Relaxed structures: Nb11W

A uniaxial stress strained Nb11W along [010]. Positive strain is tensile. Indices refer to the conventional cell of the ordered crystal (Immm). On the cubic axes of the simpler crystal in which Nb and W aren't told apart, [010] is of the type <110>. The atoms and the rest of the lattice relaxed, so that the only stress is the imposed one.

Nb11W (Immm), relaxed in PBEsol:
{"group": "Immm", "cell": {"a": 4.612, "b": 9.209, "c": 9.792}, "sites": [["Nb", "2a", 0, 0, 0], ["Nb", "4h", 0, 0.2505, 0.5], ["Nb", "4i", 0, 0, 0.3365], ["Nb", "4j", 0, 0.5, 0.3329], ["Nb", "8l", 0, 0.2536, 0.1649], ["W", "2d", 0, 0.5, 0]]}

Nb11W (Immm), -1.5% uniaxial strain along [010], relaxed in r2SCAN:
{"group": "Immm", "cell": {"a": 4.698, "b": 9.163, "c": 9.919}, "sites": [["Nb", "2a", 0, 0, 0], ["Nb", "4h", 0, 0.2518, 0.5], ["Nb", "4i", 0, 0, 0.3374], ["Nb", "4j", 0, 0.5, 0.3326], ["Nb", "8l", 0, 0.2541, 0.1646], ["W", "2d", 0, 0.5, 0]]}

Nb11W (Immm), -1.5% uniaxial strain along [010], relaxed in PBEsol:
{"group": "Immm", "cell": {"a": 4.662, "b": 9.071, "c": 9.821}, "sites": [["Nb", "2a", 0, 0, 0], ["Nb", "4h", 0, 0.2509, 0.5], ["Nb", "4i", 0, 0, 0.3369], ["Nb", "4j", 0, 0.5, 0.3324], ["Nb", "8l", 0, 0.2532, 0.1649], ["W", "2d", 0, 0.5, 0]]}

Nb11W (Immm), -0.75% uniaxial strain along [010], relaxed in r2SCAN:
{"group": "Immm", "cell": {"a": 4.669, "b": 9.233, "c": 9.908}, "sites": [["Nb", "2a", 0, 0, 0], ["Nb", "4h", 0, 0.2516, 0.5], ["Nb", "4i", 0, 0, 0.3373], ["Nb", "4j", 0, 0.5, 0.3328], ["Nb", "8l", 0, 0.2543, 0.1646], ["W", "2d", 0, 0.5, 0]]}

Nb11W (Immm), -0.75% uniaxial strain along [010], relaxed in PBEsol:
{"group": "Immm", "cell": {"a": 4.637, "b": 9.14, "c": 9.804}, "sites": [["Nb", "2a", 0, 0, 0], ["Nb", "4h", 0, 0.2507, 0.5], ["Nb", "4i", 0, 0, 0.3367], ["Nb", "4j", 0, 0.5, 0.3327], ["Nb", "8l", 0, 0.2534, 0.1649], ["W", "2d", 0, 0.5, 0]]}

Nb11W (Immm), +0.75% uniaxial strain along [010], relaxed in r2SCAN:
{"group": "Immm", "cell": {"a": 4.616, "b": 9.372, "c": 9.89}, "sites": [["Nb", "2a", 0, 0, 0], ["Nb", "4h", 0, 0.2514, 0.5], ["Nb", "4i", 0, 0, 0.3371], ["Nb", "4j", 0, 0.5, 0.3331], ["Nb", "8l", 0, 0.2547, 0.1646], ["W", "2d", 0, 0.5, 0]]}

Nb11W (Immm), +0.75% uniaxial strain along [010], relaxed in PBEsol:
{"group": "Immm", "cell": {"a": 4.584, "b": 9.278, "c": 9.787}, "sites": [["Nb", "2a", 0, 0, 0], ["Nb", "4h", 0, 0.2504, 0.5], ["Nb", "4i", 0, 0, 0.3364], ["Nb", "4j", 0, 0.5, 0.333], ["Nb", "8l", 0, 0.2537, 0.165], ["W", "2d", 0, 0.5, 0]]}

Nb11W (Immm), +1.5% uniaxial strain along [010], relaxed in r2SCAN:
{"group": "Immm", "cell": {"a": 4.584, "b": 9.442, "c": 9.891}, "sites": [["Nb", "2a", 0, 0, 0], ["Nb", "4h", 0, 0.2513, 0.5], ["Nb", "4i", 0, 0, 0.337], ["Nb", "4j", 0, 0.5, 0.3333], ["Nb", "8l", 0, 0.2549, 0.1646], ["W", "2d", 0, 0.5, 0]]}

Nb11W (Immm), +1.5% uniaxial strain along [010], relaxed in PBEsol:
{"group": "Immm", "cell": {"a": 4.551, "b": 9.347, "c": 9.792}, "sites": [["Nb", "2a", 0, 0, 0], ["Nb", "4h", 0, 0.2503, 0.5], ["Nb", "4i", 0, 0, 0.3364], ["Nb", "4j", 0, 0.5, 0.3331], ["Nb", "8l", 0, 0.2538, 0.165], ["W", "2d", 0, 0.5, 0]]}

Nb11W (Immm), +1.5% uniaxial strain along [010], other dimensions held, relaxed in r2SCAN:
{"group": "Immm", "cell": {"a": 4.643, "b": 9.442, "c": 9.898}, "sites": [["Nb", "2a", 0, 0, 0], ["Nb", "4h", 0, 0.2515, 0.5], ["Nb", "4i", 0, 0, 0.3372], ["Nb", "4j", 0, 0.5, 0.3332], ["Nb", "8l", 0, 0.2552, 0.1645], ["W", "2d", 0, 0.5, 0]]}

Nb11W (Immm), +1.5% uniaxial strain along [010], other dimensions held, relaxed in PBEsol:
{"group": "Immm", "cell": {"a": 4.612, "b": 9.347, "c": 9.792}, "sites": [["Nb", "2a", 0, 0, 0], ["Nb", "4h", 0, 0.2505, 0.5], ["Nb", "4i", 0, 0, 0.3366], ["Nb", "4j", 0, 0.5, 0.3331], ["Nb", "8l", 0, 0.2541, 0.1649], ["W", "2d", 0, 0.5, 0]]}
